Relaxed crystal structures

PrU2O6 (P-3m1), relaxed in r2SCAN:
{"group": "P-3m1", "cell": {"a": 3.92, "c": 9.282}, "sites": [["Pr", "1a", 0, 0, 0], ["U", "2d", "1/3", "2/3", 0.3355], ["O", "2c", 0, 0, 0.2722], ["O", "2d", "1/3", "2/3", 0.104], ["O", "2d", "1/3", "2/3", 0.5769]]}

HfSi2O6 (P42/mnm), relaxed in r2SCAN:
{"group": "P4_2/mnm", "cell": {"a": 4.428, "c": 8.544}, "sites": [["Hf", "2a", 0, 0, 0], ["Si", "4e", 0, 0, 0.3332], ["O", "4f", 0.3262, 0.3262, 0], ["O", "8j", 0.2931, 0.2931, 0.3149]]}
